Relaxed structures: amorphous Sb22As19Ge16Te43

A learned potential made each cell by melting and quenching, and DFT then relaxed it at 0 K.

A cell of the glass, with its volume free (As19Ge16Sb21Te42), relaxed in r2SCAN+rVV10:
98
Lattice="14.5402 0 0 0 14.5402 0 0 0 14.5402" pbc="T T T"
Te 0.853 12.501 0.105
Ge 5.366 12.206 0.178
Te 3.385 14.025 0.195
Te 11.484 14.062 0.176
Sb 9.265 11.128 0.415
Te 2.116 3.007 0.616
Te 7.257 9.094 0.625
Te 13.854 6.221 0.943
Sb 13.986 0.427 1.084
Sb 11.927 4.144 1.129
As 11.125 9.413 1.257
Te 7.695 3.721 1.604
Ge 13.258 10.875 1.576
Sb 7.941 0.396 2.42
Sb 9.757 5.616 2.503
Sb 1.493 5.258 2.654
Te 4.158 7.696 2.707
Te 0.771 9.527 2.903
Te 4.589 11.513 2.884
Te 10.698 1.315 3.001
Ge 4.531 14.283 3.159
As 8.69 12.466 3.33
Te 14.306 3.164 3.492
Te 1.835 14.11 3.71
Te 12.779 12.329 3.841
Sb 10.391 9.787 3.882
Te 11.984 7.427 3.969
Sb 5.921 6.06 4.086
As 7.815 8.758 4.14
Ge 6.839 11.055 4.186
Te 4.08 3.753 4.486
Te 10.158 3.566 4.681
Ge 0.186 10.996 4.976
Sb 7.518 1.389 5.178
Ge 3.232 8.506 5.193
Ge 1.32 1.812 5.262
Te 1.021 6.751 5.37
Te 9.493 13.805 5.535
As 2.054 12.456 5.752
Te 5.239 14.482 5.888
Te 13.537 0.73 6.167
Sb 12.813 3.884 6.491
Te 5.163 7.196 6.627
Sb 12.062 6.844 6.734
Ge 7.735 8.938 6.73
Te 6.094 11.112 6.698
Te 9.37 6.091 6.878
Sb 3.771 4.251 7.236
As 1.018 4.758 7.151
Te 10.274 10.348 7.213
Sb 14.313 9.586 7.283
Sb 0.772 13.725 7.829
Sb 3.285 1.428 7.879
Te 2.608 9.893 7.87
Sb 8.628 12.507 7.922
Te 7.386 3.302 8.295
Te 10.468 0.349 8.37
Te 13.399 11.831 8.68
As 0.456 6.332 9.026
Te 11.847 3.575 9.068
Ge 9.665 5.352 9.528
Sb 8.231 8.867 9.527
Ge 8.352 1.243 9.578
As 2.797 6.382 9.839
As 6.373 14.313 9.823
Te 1.4 2.535 9.888
Te 11.317 7.63 9.945
As 4.598 1.394 10.237
As 5.669 3.641 10.27
Ge 2.902 8.783 10.292
Te 6.333 10.847 10.405
Te 6.943 6.651 10.459
Te 2.752 12.897 10.561
Te 13.246 0.244 10.865
As 14.176 4.909 10.954
As 9.733 12.769 11.263
As 0.878 9.405 11.556
As 9.263 1.883 11.761
Sb 1.25 0.605 12.038
Ge 1.745 5.756 11.992
Sb 5.082 8.862 11.978
Ge 7.178 3.125 12.237
Sb 12.692 6.779 12.235
As 9.684 10.531 12.347
Te 12.309 10.48 12.333
Ge 11.94 13.069 12.309
As 6.354 13.827 12.254
Ge 2.194 11.317 12.468
Sb 3.498 3.927 12.782
As 8.654 14.291 12.902
Te 10.945 4.655 13.003
Te 1.669 7.907 13.546
Te 5.75 1.443 13.716
As 14.44 2.359 13.887
Ge 7.297 5.005 13.909
As 3.908 10.349 13.914
Te 4.874 5.954 14.17
Te 9.081 7.039 14.197

A cell of the glass, with its volume free (As19Ge16Sb23Te44), relaxed in r2SCAN+rVV10:
102
Lattice="14.8248 0 0 0 14.8248 0 0 0 14.8248" pbc="T T T"
Te 9.348 5.766 0.041
Ge 10.526 1.017 0.179
Ge 14.321 3.234 0.713
Te 3.773 10.616 0.72
Sb 8.141 2.336 0.873
Sb 9.176 12.039 0.926
Te 5.391 4.531 1.067
Sb 8.076 8.098 1.057
Te 6.557 0.005 1.193
Sb 3.849 1.942 1.242
Te 1.822 14.379 1.155
Ge 1.364 10.058 1.534
Te 1.031 7.473 1.945
As 12.586 4.417 2.024
Te 11.955 8.806 2.058
Te 12.109 0.163 2.181
Sb 11.697 11.622 2.376
Te 1.688 3.478 2.487
Te 7.358 11.025 2.953
As 9.751 7.816 3.167
Ge 11.884 2.503 3.323
As 4.668 5.147 3.547
Te 0.389 11.491 3.506
Te 9.24 2.662 3.75
Te 4.177 13.217 3.743
Ge 6.388 14.73 3.848
As 2.72 6.861 3.938
Te 4.284 8.914 3.881
Te 7.012 6.231 4.042
Sb 14.253 5.061 4.225
Sb 0.974 1.282 4.294
Te 5.378 2.337 4.453
Sb 13.755 8.868 4.452
As 8.876 9.692 4.591
Sb 9.213 14.704 4.735
As 10.55 11.497 4.779
As 13.555 2.662 5.251
Te 12.129 6.549 5.395
Sb 2.533 10.823 5.439
Ge 6.117 8.096 5.847
Ge 3.312 1.663 5.956
As 12.043 10.129 6.188
Ge 3.816 14.099 6.184
Te 11.773 0.091 6.299
Te 1.376 13.378 6.704
As 10.786 3.924 6.827
Te 1.095 8.639 6.797
Te 1.115 4.714 6.94
Te 7.943 0.682 7.125
Te 4.564 6.243 7.11
Sb 5.901 12.647 7.053
As 13.362 11.932 7.212
Sb 6.61 4.284 7.586
Ge 14.101 3.1 7.722
Te 9.053 5.786 7.673
Ge 9.885 9.163 7.684
Ge 10.289 1.67 7.764
Ge 13.47 6.442 7.865
Te 4.343 10.419 7.885
Ge 0.048 10.402 8.447
Te 3.689 2.583 8.472
As 12.271 4.357 8.737
Te 9.567 11.608 8.802
Te 14.501 0.861 8.91
As 11.892 12.759 9.046
Te 7.503 8.531 9.228
Te 11.533 7.904 9.496
Sb 2.075 11.868 9.475
Te 5.893 13.567 9.731
Te 0.941 6.642 9.893
Sb 3.383 0.279 10.12
Te 10.362 1.594 10.339
As 6.321 4.486 10.265
Sb 4.981 6.824 10.297
As 13.577 9.422 10.322
Ge 5.753 10.908 10.758
As 8.563 4.934 11.137
As 12.515 11.49 11.096
Sb 2.855 4.954 11.189
Te 14.712 12.923 11.328
Sb 12.981 1.342 11.486
As 0.157 3.325 11.463
Sb 8.661 7.551 11.611
Te 3.118 10.099 11.585
Sb 8.481 13.728 11.779
Sb 0.428 8.108 12.287
As 1.439 1.463 12.525
Te 7.362 1.517 12.604
Sb 4.751 0.415 12.775
Te 6.061 7.399 12.959
Te 6.658 12.012 13.15
Ge 7.258 4.892 13.338
As 3.435 2.636 13.45
Te 13.024 6.643 13.352
Ge 14.755 4.694 13.55
Te 10.862 13.708 13.463
Sb 2.337 12.138 13.585
Te 11.694 2.995 13.725
Te 2.272 6.075 13.726
Te 9.737 9.744 14.204
Te 14.733 10.923 14.344
Sb 14.578 0.7 14.529

A cell of the glass, with its volume free (As19Ge16Sb21Te42), relaxed in r2SCAN+rVV10:
98
Lattice="14.5142 0 0 0 14.5142 0 0 0 14.5142" pbc="T T T"
Sb 2.976 12.62 0.106
Sb 12.053 6.779 0.217
Sb 13.447 12.482 0.507
Te 5.678 11.98 0.59
Te 9.502 14.417 0.737
Te 10.948 3.693 0.866
Te 1.701 10.239 0.857
As 9.75 7.682 1.214
Sb 3.965 8.584 1.319
Sb 1.523 2.319 1.376
Te 4.176 3.365 1.486
As 0.76 6.113 1.863
Sb 8.637 5.274 2.124
Te 13.247 0.275 2.294
Sb 9.331 12.023 2.428
Sb 5.74 14.061 2.585
Ge 10.703 1.427 2.656
As 13.09 6.957 2.693
Te 11.974 10.953 2.706
As 7.365 9.257 2.958
Te 2.968 13.862 3.229
Te 7.675 2.449 3.251
As 0.882 4.078 3.317
Sb 12.274 4.46 3.34
Te 6.337 6.869 3.294
Te 2.41 7.448 3.469
As 5.318 10.339 3.898
Sb 3.447 4.463 3.994
Te 0.894 11.317 4.274
Ge 12.742 12.907 4.535
As 6.341 12.454 4.703
Te 10.008 5.585 4.76
Te 9.981 13.834 4.783
Te 9.275 9.369 4.861
Sb 2.245 2.074 5.441
Ge 0.167 0.185 5.466
As 8.895 3.212 5.501
Ge 4.135 13.072 5.666
As 6.478 3.759 5.763
Sb 13.902 9.388 5.842
Te 12.477 1.661 6.085
As 13.233 4.12 6.342
Te 5.054 9.299 6.309
Ge 9.557 11.656 6.396
Sb 7.344 7.673 6.513
As 6.507 1.431 6.642
Ge 2.105 11.759 6.569
As 4.103 0.751 6.874
Te 12.212 11.351 7.107
Ge 0.904 3.535 7.319
Te 1.862 5.996 7.254
As 1.472 9.495 7.589
Te 11.969 7.537 7.77
Te 5.831 5.387 7.92
Te 1.038 13.764 7.884
As 5.766 12.504 8.207
Te 9.46 4.352 8.374
Te 9.579 0.314 8.621
Sb 12.215 4.867 8.81
Sb 4.185 2.923 8.973
Te 8.12 8.591 9.074
Sb 8.404 12.28 9.136
As 6.698 1.948 9.154
Ge 12.582 1.497 9.37
As 0.297 10.359 9.588
Te 0.452 2.715 9.789
Ge 2.198 6.327 9.792
Ge 7.883 5.94 9.919
Ge 13.18 8.517 9.866
Ge 5.785 14.27 9.899
As 3.658 8.288 10.039
Sb 5.625 10.884 10.399
Sb 13.275 13.522 10.406
Te 3.254 0.508 10.455
Te 14.43 6.552 11.144
Te 3.31 4.393 11.233
Ge 9.552 0.61 11.358
As 10.888 12.938 11.386
Sb 11.173 9.365 11.504
As 7.077 12.932 11.505
Te 11.495 2.552 11.631
Sb 1.745 9.263 11.678
Te 3.176 11.799 11.725
Te 7.457 3.425 11.831
Te 10.275 6.598 11.758
Sb 5.13 6.918 11.923
Te 0.102 14.308 12.772
Te 6.712 9.023 13.148
Te 3.909 1.399 13.176
Te 6.624 1.192 13.361
Te 13.075 9.389 13.603
Ge 8.515 7.188 13.665
Te 0.257 3.759 13.822
Ge 11.066 12.741 13.783
Ge 12.919 1.761 13.866
Te 3.059 6.714 13.878
Te 6.912 5.097 14.105
Te 9.385 10.848 14.199

A cell of the glass, with its volume free (As19Ge16Sb23Te44), relaxed in r2SCAN+rVV10:
102
Lattice="14.8509 0 0 0 14.8509 0 0 0 14.8509" pbc="T T T"
Te 4.923 11.257 0.035
Sb 4.973 14.047 0.174
Te 8.184 14.402 0.353
Te 0.164 10.877 0.548
Te 14.806 3.023 0.748
Te 2.773 7.872 0.72
Sb 11.831 4.533 1.102
Te 10.752 10.877 1.203
Sb 2.867 2.111 1.254
As 9.268 5.394 1.309
Sb 7.605 11.569 1.309
Te 12.772 14.368 1.286
Te 13.111 7.139 1.754
Te 7.177 8.575 1.808
Sb 0.339 13.243 2.144
Sb 10.104 8.304 2.156
Ge 1.67 9.623 2.248
Sb 5.193 4.887 2.578
Te 5.534 2.115 2.782
As 2.531 5.136 3.146
Ge 8.244 0.425 3.247
Te 10.167 2.477 3.16
Sb 3.683 11.004 3.321
Te 1.762 0.893 3.764
As 0.481 8.374 4.028
Te 10.325 13.538 4.016
Te 13.031 11.397 4.306
Te 4.664 8.542 4.364
Te 6.403 12.828 4.522
Sb 12.08 0.938 4.61
Te 14.237 3.992 4.645
Ge 1.936 3.305 4.734
Te 7.651 5.934 4.846
Ge 2.509 7.108 4.762
Te 9.138 9.98 5.226
Te 11.258 5.842 5.422
Te 2.07 12.002 5.373
Sb 4.751 0.238 5.609
Ge 9.407 3.813 5.642
As 0.152 10.234 5.594
Te 7.468 1.163 6.134
As 5.388 4.351 6.112
Ge 11.721 9.703 6.066
Sb 8.689 12.6 6.218
Te 3.211 2.84 6.99
Sb 8.964 7.125 7.023
Te 10.889 1.403 7.146
Sb 13.428 5.013 7.165
As 2.316 6.506 7.173
Te 0.186 0.892 7.481
Ge 4.663 6.055 7.718
Ge 6.769 3.151 7.808
Te 6.087 8.296 7.809
As 13.395 13.605 7.909
Te 4.108 13.544 7.975
Ge 13.084 2.497 8.116
As 2.311 8.805 8.139
Te 14.541 8.315 8.27
Te 11.363 11.23 8.275
Te 8.818 4.588 8.544
As 0.487 12.233 8.635
Sb 6.69 13.998 8.933
Te 0.833 4.328 9.55
Te 11.677 6.325 9.613
Te 5.994 1.804 9.899
Sb 13.673 10.558 9.961
Te 4.695 5.093 10.091
Ge 12.529 14.429 10.163
As 4.443 10.886 10.304
Te 8.756 9.683 10.384
As 12.707 2.046 10.522
Sb 6.683 7.484 10.462
As 2.641 7.846 10.474
Sb 14.309 6.625 10.632
As 1.211 13.496 10.632
Te 9.955 14.11 10.665
As 0.17 2.439 11.332
Sb 6.439 12.334 11.38
Ge 10.231 7.748 11.624
As 4.617 8.814 11.624
Ge 10.906 3.912 11.736
As 1.178 9.493 11.654
Sb 2.667 11.721 12.149
Te 13.827 13.089 12.059
Te 8.283 4.643 12.199
Te 4.791 14.468 12.245
Te 12.132 9.387 12.703
Te 2.033 5.559 12.962
Ge 14.739 4.096 13.217
As 12.583 5.298 13.346
Sb 10.473 14.013 13.45
Te 4.391 2.871 13.59
Ge 1.019 7.921 13.614
Sb 9.022 10.914 13.761
Te 11.065 2.046 13.926
Sb 7.695 8.315 13.908
Ge 13.42 7.554 14.045
Ge 13.674 1.037 14.075
As 9.98 7.138 14.569
As 5.376 5.036 14.713
Sb 7.702 3.65 14.753
Te 2.014 14.465 14.821

A cell of the glass, with its volume free (As19Ge16Sb21Te42), relaxed in r2SCAN+rVV10:
98
Lattice="14.614 0 0 0 14.614 0 0 0 14.614" pbc="T T T"
Sb 10.013 0.18 0.357
Ge 9.142 7.273 0.519
Te 3.064 0.738 0.561
Ge 13.318 2.378 1.122
Te 3.236 7.437 1.278
As 10.698 5.571 1.396
As 14.428 0.183 1.494
Te 14.5 10.931 1.491
Te 6.988 13.723 1.611
Sb 7.142 10.429 1.684
Sb 0.475 5.533 1.893
As 3.067 12.974 1.885
Te 7.148 7.472 2.238
As 12.793 12.961 2.175
Te 8.635 4.081 2.251
Sb 11.241 10.03 2.565
Ge 4.725 4.016 2.677
As 13.167 3.904 3.041
Te 10.683 0.577 3.053
Ge 4.906 13.846 3.239
Te 4.778 10.257 3.317
As 2.319 4.241 3.412
Te 11.281 7.129 3.46
Ge 4.836 1.657 3.792
Te 0.268 7.638 3.918
Te 8.882 10.721 3.95
Ge 8.376 14.033 3.968
Te 1.626 13.466 4.062
Sb 0.476 2.517 4.495
Te 7.279 1.823 4.663
Sb 8.887 7.341 5.012
As 5.57 12.174 4.956
Te 5.672 5.219 5.116
Ge 1.838 5.962 5.122
Te 12.852 10.618 5.566
Te 9.283 4.58 5.698
Te 3.355 1.615 6.009
Sb 3.195 11.572 5.981
Sb 12.101 4.991 6.16
Sb 3.931 7.231 6.289
Te 13.773 14.569 6.3
Sb 10.704 12.227 6.476
Te 0.6 4.29 6.792
Ge 4.472 3.781 6.999
Te 10.156 1.535 7.079
As 11.063 7.254 7.074
Te 7.36 13.715 7.538
Ge 12.746 9.024 7.649
As 2.699 13.534 7.724
Te 0.561 8.112 7.889
As 9.548 10.271 7.932
Te 4.644 10.071 8.233
Ge 11.621 3.35 8.308
As 3.498 5.59 8.406
As 1.031 11.853 8.387
Te 6.461 2.883 8.472
Te 12.174 13.758 8.525
Sb 0.78 1.19 8.617
Te 7.356 7.577 8.635
Ge 9.82 6.751 9.154
Ge 8.146 11.852 9.251
Sb 8.635 0.847 9.395
As 4.547 13.63 9.398
As 11.534 10.268 9.461
Sb 2.083 9.845 9.824
Ge 4.779 1.448 9.936
Sb 5.736 5.654 10.018
Te 13.137 2.221 10.105
Te 10.036 4.366 10.144
Sb 14.589 13.385 10.248
Te 2.685 2.769 10.549
Te 0.105 6.029 10.639
Ge 6.105 11.344 10.674
Te 9.844 13.186 10.804
Te 11.099 8.15 10.932
As 2.959 13.442 11.322
Te 4.354 7.683 11.664
Te 14.175 10.41 11.708
As 3.862 11.213 11.88
Te 6.324 1.02 12.053
Te 7.507 9.659 12.147
Sb 2.247 5.935 12.458
Sb 13.249 5.061 12.825
As 7.277 12.205 12.766
Te 8.356 6.163 12.891
Ge 4.388 14.241 13.21
Sb 13.86 14.265 13.526
Sb 0.923 11.895 13.682
Sb 1.451 8.362 13.84
Te 11.311 2.496 13.977
As 5.106 11.991 13.959
Te 0.605 3.369 14.083
Sb 7.836 3.643 14.105
Te 5.02 4.188 14.095
Ge 5.422 6.879 14.255
Te 13.433 7.427 14.445
As 11.803 12.825 14.513
Te 10.065 9.671 14.608

A cell of the glass, with its volume free (As19Ge16Sb23Te44), relaxed in r2SCAN+rVV10:
102
Lattice="14.8483 0 0 0 14.8483 0 0 0 14.8483" pbc="T T T"
As 1.224 0.886 0.107
Ge 6.24 11.206 0.066
As 2.678 6.846 0.545
Ge 8.652 5.21 0.607
Ge 6.525 8.736 0.608
Te 12.521 5.058 0.738
As 3.398 0.354 1.135
Sb 12.929 1.533 1.059
Sb 10.977 11.835 1.112
As 6.207 4.673 1.183
Sb 2.776 12.602 1.257
As 14.499 14.214 1.347
Ge 5.047 6.817 1.412
As 0.415 2.739 1.516
Sb 14.52 7.466 1.728
Te 9.241 2.897 1.925
Te 7.019 12.594 2.093
Te 1.241 9.806 2.264
Te 8.283 9.062 2.6
Ge 9.014 6.523 2.731
Te 13.076 11.622 3.028
As 12.355 8.353 3.136
Te 3.625 3.357 3.271
Sb 4.619 11.888 3.447
Te 9.978 14.657 3.438
Sb 11.89 2.007 3.725
As 11.245 6.203 3.748
Te 4.763 7.692 3.866
Te 0.704 14.674 3.894
Sb 7.808 3.04 4.354
As 7.427 5.687 4.432
Te 4.597 14.49 4.506
Ge 1.527 2.374 4.555
Ge 1.776 8.576 4.571
Te 14.288 3.981 4.67
Sb 3.07 5.67 4.95
Sb 11.75 13.151 5.035
Te 13.976 8.064 5.222
As 13.419 0.403 5.35
Ge 10.525 7.144 5.903
As 10.536 9.627 5.89
Te 2.581 10.715 6.104
Te 9.903 2.991 6.297
As 8.427 6.07 6.636
Sb 12.945 10.237 6.901
Sb 9.236 0.358 7.115
Te 2.041 2.171 7.134
Te 4.949 5.279 7.053
Te 6.586 1.373 7.236
Te 7.165 8.317 7.348
Sb 4.613 14.19 7.322
Te 6.064 11.662 7.429
Sb 14.493 3.771 7.595
Te 11.989 6.026 7.854
Te 1.109 7.072 7.937
Ge 9.239 9.818 7.952
Te 0.824 13.452 8.142
Sb 3.63 8.298 8.154
Ge 0.841 10.798 8.188
Te 12.796 1.595 8.477
As 8.438 12.083 8.577
Ge 3.198 4.442 8.892
Te 11.69 12.555 8.952
Sb 13.163 8.322 9.097
Sb 11.024 3.428 9.836
Te 8.955 1.354 9.862
Te 4.726 2.621 10.108
Te 10.401 8.767 10.137
Te 2.941 10.505 10.066
Ge 6.684 11.3 10.265
Te 8.037 5.074 10.403
Sb 13.974 13.626 10.375
Te 4.141 6.669 10.586
Te 0.687 3.784 10.749
Sb 6.982 7.593 10.714
Te 6.221 13.942 10.754
As 13.917 10.917 10.962
Sb 11.333 11.287 11.604
Ge 2.712 2.294 11.691
Sb 1.906 8.423 11.686
Te 2.245 14.558 11.761
Te 10.35 14.778 11.913
Te 13.613 6.807 12.284
As 11.63 3.134 12.453
As 14.006 2.577 12.657
Ge 7.993 13.884 12.713
Te 7.645 2.771 12.895
Sb 11.124 5.662 13.207
Te 8.244 11.321 13.202
Te 0.312 10.592 13.278
Sb 5.523 4.562 13.413
As 2.022 5.265 13.524
Te 7.855 7.583 13.525
Sb 4.576 14.703 13.56
Te 3.658 8.755 13.878
As 4.177 12.049 13.873
As 3.271 3.182 13.992
Te 12.352 13.296 13.97
Ge 13.695 8.578 14.233
Ge 14.769 4.18 14.438
Te 11.207 9.317 14.511
Te 7.465 0.603 14.796
